Relaxed structures from a DFT study of CH2CH2OH adsorbed on Cu(111)

They can include metastable forms and reference structures, such as a clean host or a free molecule. Learned potentials proposed many of the starting structures, and made any amorphous part.

A slab (C2Cu64H5O), relaxed in rev-vdW-DF2 with the first 32 atoms held:
72
Lattice="10.2041 0 0 -5.102 8.837 0 0 0 22.5" pbc="T T F"
Cu 1.276 0.736 6
Cu 3.826 0.736 6
Cu 6.378 0.736 6
Cu 8.929 0.736 6
Cu 0 2.946 6
Cu 2.551 2.946 6
Cu 5.102 2.946 6
Cu 7.653 2.946 6
Cu -1.276 5.155 6
Cu 1.275 5.155 6
Cu 3.826 5.155 6
Cu 6.378 5.155 6
Cu -2.551 7.364 6
Cu 0 7.364 6
Cu 2.551 7.364 6
Cu 5.102 7.364 6
Cu 0 0 8.083
Cu 2.551 0 8.083
Cu 5.102 0 8.083
Cu 7.653 0 8.083
Cu -1.276 2.209 8.083
Cu 1.275 2.209 8.083
Cu 3.826 2.209 8.083
Cu 6.378 2.209 8.083
Cu -2.551 4.418 8.083
Cu 0 4.418 8.083
Cu 2.551 4.418 8.083
Cu 5.102 4.418 8.083
Cu -3.827 6.628 8.083
Cu -1.276 6.628 8.083
Cu 1.276 6.628 8.083
Cu 3.826 6.628 8.083
Cu -0.028 1.49 10.14
Cu 2.52 1.484 10.139
Cu 5.072 1.485 10.145
Cu 7.622 1.486 10.146
Cu -1.303 3.701 10.141
Cu 3.797 3.699 10.143
Cu 6.348 3.7 10.147
Cu -2.578 5.914 10.139
Cu 5.072 5.911 10.142
Cu -3.853 8.12 10.147
Cu 3.792 8.117 10.146
Cu 1.241 3.721 10.169
Cu -0.02 5.926 10.196
Cu 2.504 5.904 10.169
Cu -1.286 8.105 10.167
Cu 1.226 8.11 10.166
Cu 1.239 0.757 12.208
Cu 3.786 0.773 12.193
Cu 6.348 0.779 12.192
Cu 8.896 0.759 12.209
Cu -0.046 2.949 12.191
Cu 2.526 2.948 12.189
Cu 5.07 2.968 12.21
Cu 7.617 2.964 12.213
Cu -1.343 5.159 12.174
Cu 3.815 5.17 12.191
Cu 6.34 5.175 12.21
Cu -2.602 7.38 12.195
Cu 2.534 7.4 12.186
Cu 5.068 7.386 12.209
Cu 1.252 5.159 12.286
Cu -0.042 7.407 12.378
O 1.213 5.302 14.422
C 0.008 7.41 14.398
H -0.929 7.89 14.719
H 0.842 8.047 14.73
H 1.263 4.414 14.824
H -0.838 5.472 14.858
C 0.096 6.041 15.015
H 0.303 6.097 16.101

A slab (C2Cu64H5O), relaxed in rev-vdW-DF2 with the first 32 atoms held:
72
Lattice="10.2041 0 0 -5.102 8.837 0 0 0 22.5" pbc="T T F"
Cu 1.276 0.736 6
Cu 3.826 0.736 6
Cu 6.378 0.736 6
Cu 8.929 0.736 6
Cu 0 2.946 6
Cu 2.551 2.946 6
Cu 5.102 2.946 6
Cu 7.653 2.946 6
Cu -1.276 5.155 6
Cu 1.275 5.155 6
Cu 3.826 5.155 6
Cu 6.378 5.155 6
Cu -2.551 7.364 6
Cu 0 7.364 6
Cu 2.551 7.364 6
Cu 5.102 7.364 6
Cu 0 0 8.083
Cu 2.551 0 8.083
Cu 5.102 0 8.083
Cu 7.653 0 8.083
Cu -1.276 2.209 8.083
Cu 1.275 2.209 8.083
Cu 3.826 2.209 8.083
Cu 6.378 2.209 8.083
Cu -2.551 4.418 8.083
Cu 0 4.418 8.083
Cu 2.551 4.418 8.083
Cu 5.102 4.418 8.083
Cu -3.827 6.628 8.083
Cu -1.276 6.628 8.083
Cu 1.276 6.628 8.083
Cu 3.826 6.628 8.083
Cu -0.026 1.494 10.139
Cu -1.304 3.699 10.14
Cu 1.246 3.696 10.147
Cu 3.794 3.695 10.139
Cu 6.348 3.697 10.14
Cu -2.578 5.912 10.146
Cu -0.032 5.914 10.146
Cu 2.519 5.909 10.142
Cu 5.071 5.909 10.147
Cu -3.852 8.122 10.145
Cu 3.797 8.118 10.143
Cu 2.542 1.481 10.166
Cu 5.062 1.474 10.195
Cu 7.603 1.484 10.169
Cu -1.309 8.141 10.168
Cu 1.241 8.135 10.17
Cu 1.224 0.754 12.193
Cu 8.914 0.758 12.19
Cu -0.036 2.968 12.208
Cu 2.512 2.983 12.194
Cu 5.065 3.005 12.173
Cu 7.628 2.985 12.191
Cu -1.312 5.173 12.21
Cu 1.239 5.174 12.209
Cu 3.79 5.179 12.21
Cu 6.343 5.179 12.213
Cu -2.602 7.37 12.193
Cu -0.04 7.363 12.187
Cu 2.532 7.368 12.192
Cu 5.067 7.381 12.21
Cu 6.362 0.756 12.286
Cu 3.769 0.756 12.378
O 6.215 0.725 14.422
C 3.787 0.754 14.399
H 2.914 1.347 14.712
H -1.47 8.557 14.742
H 7.016 1.114 14.822
H 5.071 2.439 14.844
C 5.027 1.347 15.01
H 5.08 1.148 16.097

A slab (C2Cu64H5O), relaxed in rev-vdW-DF2 with the first 32 atoms held:
72
Lattice="10.2041 0 0 -5.102 8.837 0 0 0 22.5" pbc="T T F"
Cu 1.276 0.736 6
Cu 3.826 0.736 6
Cu 6.378 0.736 6
Cu 8.929 0.736 6
Cu 0 2.946 6
Cu 2.551 2.946 6
Cu 5.102 2.946 6
Cu 7.653 2.946 6
Cu -1.276 5.155 6
Cu 1.275 5.155 6
Cu 3.826 5.155 6
Cu 6.378 5.155 6
Cu -2.551 7.364 6
Cu 0 7.364 6
Cu 2.551 7.364 6
Cu 5.102 7.364 6
Cu 0 0 8.083
Cu 2.551 0 8.083
Cu 5.102 0 8.083
Cu 7.653 0 8.083
Cu -1.276 2.209 8.083
Cu 1.275 2.209 8.083
Cu 3.826 2.209 8.083
Cu 6.378 2.209 8.083
Cu -2.551 4.418 8.083
Cu 0 4.418 8.083
Cu 2.551 4.418 8.083
Cu 5.102 4.418 8.083
Cu -3.827 6.628 8.083
Cu -1.276 6.628 8.083
Cu 1.276 6.628 8.083
Cu 3.826 6.628 8.083
Cu -0.031 1.486 10.146
Cu 2.523 1.489 10.139
Cu 5.071 1.484 10.139
Cu 7.623 1.485 10.145
Cu -1.305 3.7 10.147
Cu 1.248 3.701 10.141
Cu 6.348 3.699 10.143
Cu -2.581 5.911 10.142
Cu -0.026 5.913 10.139
Cu -3.861 8.117 10.146
Cu -1.301 8.12 10.147
Cu 3.793 3.721 10.169
Cu 2.531 5.926 10.196
Cu 5.056 5.904 10.169
Cu 1.265 8.105 10.167
Cu 3.777 8.11 10.167
Cu 1.243 0.759 12.209
Cu 3.79 0.757 12.208
Cu 6.337 0.773 12.193
Cu 8.9 0.778 12.192
Cu 2.505 2.948 12.191
Cu 5.077 2.948 12.189
Cu -0.036 2.964 12.213
Cu 7.622 2.968 12.21
Cu -1.313 5.175 12.21
Cu 1.208 5.158 12.174
Cu 6.367 5.17 12.191
Cu -2.585 7.386 12.209
Cu -0.05 7.38 12.195
Cu 5.085 7.4 12.186
Cu 3.803 5.159 12.286
Cu 2.509 7.406 12.379
O 3.767 5.302 14.422
C 2.55 7.403 14.399
H 1.608 7.876 14.718
H 3.379 8.046 14.732
H 3.823 4.415 14.823
H 1.715 5.459 14.857
C 2.646 6.034 15.015
H 2.853 6.091 16.101

A slab (C2Cu64H5O), relaxed in rev-vdW-DF2 with the first 32 atoms held:
72
Lattice="10.2041 0 0 -5.102 8.837 0 0 0 22.5" pbc="T T F"
Cu 1.276 0.736 6
Cu 3.826 0.736 6
Cu 6.378 0.736 6
Cu 8.929 0.736 6
Cu 0 2.946 6
Cu 2.551 2.946 6
Cu 5.102 2.946 6
Cu 7.653 2.946 6
Cu -1.276 5.155 6
Cu 1.275 5.155 6
Cu 3.826 5.155 6
Cu 6.378 5.155 6
Cu -2.551 7.364 6
Cu 0 7.364 6
Cu 2.551 7.364 6
Cu 5.102 7.364 6
Cu 0 0 8.083
Cu 2.551 0 8.083
Cu 5.102 0 8.083
Cu 7.653 0 8.083
Cu -1.276 2.209 8.083
Cu 1.275 2.209 8.083
Cu 3.826 2.209 8.083
Cu 6.378 2.209 8.083
Cu -2.551 4.418 8.083
Cu 0 4.418 8.083
Cu 2.551 4.418 8.083
Cu 5.102 4.418 8.083
Cu -3.827 6.628 8.083
Cu -1.276 6.628 8.083
Cu 1.276 6.628 8.083
Cu 3.826 6.628 8.083
Cu -0.032 1.49 10.139
Cu 2.522 1.486 10.147
Cu 5.073 1.485 10.148
Cu 7.623 1.483 10.139
Cu 1.243 3.701 10.141
Cu 3.796 3.7 10.148
Cu 6.348 3.7 10.144
Cu 2.519 5.913 10.14
Cu 5.072 5.911 10.142
Cu -3.852 8.117 10.146
Cu 3.792 8.119 10.147
Cu -1.304 3.719 10.168
Cu -2.566 5.904 10.168
Cu -0.043 5.926 10.195
Cu -1.287 8.108 10.166
Cu 1.226 8.108 10.169
Cu 1.238 0.758 12.208
Cu 3.789 0.777 12.195
Cu 6.351 0.774 12.194
Cu 8.895 0.757 12.209
Cu -0.025 2.946 12.191
Cu 7.608 2.948 12.192
Cu 2.517 2.963 12.211
Cu 5.065 2.969 12.213
Cu 1.272 5.16 12.174
Cu 3.795 5.174 12.21
Cu 6.32 5.168 12.193
Cu -2.602 7.398 12.186
Cu 2.533 7.383 12.195
Cu 5.066 7.386 12.207
Cu -1.32 5.155 12.281
Cu -0.026 7.405 12.378
O -1.299 5.295 14.417
C -0.122 7.416 14.398
H 0.808 7.909 14.72
H -0.966 8.042 14.725
H -1.34 4.404 14.813
H 0.747 5.489 14.867
C -0.195 6.047 15.017
H -0.411 6.102 16.101

A slab (C2Cu64H5O), relaxed in rev-vdW-DF2 with the first 32 atoms held:
72
Lattice="10.2041 0 0 -5.102 8.837 0 0 0 22.5" pbc="T T F"
Cu 1.276 0.736 6
Cu 3.826 0.736 6
Cu 6.378 0.736 6
Cu 8.929 0.736 6
Cu 0 2.946 6
Cu 2.551 2.946 6
Cu 5.102 2.946 6
Cu 7.653 2.946 6
Cu -1.276 5.155 6
Cu 1.275 5.155 6
Cu 3.826 5.155 6
Cu 6.378 5.155 6
Cu -2.551 7.364 6
Cu 0 7.364 6
Cu 2.551 7.364 6
Cu 5.102 7.364 6
Cu 0 0 8.083
Cu 2.551 0 8.083
Cu 5.102 0 8.083
Cu 7.653 0 8.083
Cu -1.276 2.209 8.083
Cu 1.275 2.209 8.083
Cu 3.826 2.209 8.083
Cu 6.378 2.209 8.083
Cu -2.551 4.418 8.083
Cu 0 4.418 8.083
Cu 2.551 4.418 8.083
Cu 5.102 4.418 8.083
Cu -3.827 6.628 8.083
Cu -1.276 6.628 8.083
Cu 1.276 6.628 8.083
Cu 3.826 6.628 8.083
Cu -0.028 1.489 10.14
Cu 2.522 1.492 10.138
Cu 5.069 1.494 10.146
Cu 7.623 1.49 10.148
Cu -1.305 3.7 10.142
Cu 6.344 3.702 10.147
Cu -2.586 5.913 10.139
Cu -3.858 8.114 10.144
Cu -1.307 8.118 10.141
Cu 1.248 8.114 10.148
Cu 3.797 8.113 10.144
Cu 1.248 3.717 10.165
Cu 3.797 3.723 10.167
Cu -0.011 5.903 10.17
Cu 2.528 5.892 10.196
Cu 5.051 5.9 10.167
Cu 1.24 0.758 12.21
Cu 3.79 0.756 12.209
Cu 6.342 0.761 12.21
Cu 8.895 0.762 12.21
Cu 2.519 2.935 12.173
Cu -0.05 2.951 12.19
Cu 5.077 2.954 12.196
Cu 7.62 2.964 12.211
Cu -1.332 5.174 12.189
Cu 6.359 5.177 12.194
Cu -2.587 7.388 12.206
Cu -0.047 7.405 12.194
Cu 2.521 7.413 12.188
Cu 5.078 7.404 12.191
Cu 1.222 5.172 12.285
Cu 3.818 5.176 12.378
O 1.35 5.222 14.419
C 3.777 5.241 14.397
H 4.664 4.677 14.723
H 3.904 6.285 14.723
H 0.556 4.816 14.816
H 2.527 3.535 14.862
C 2.549 4.629 15.015
H 2.492 4.841 16.1
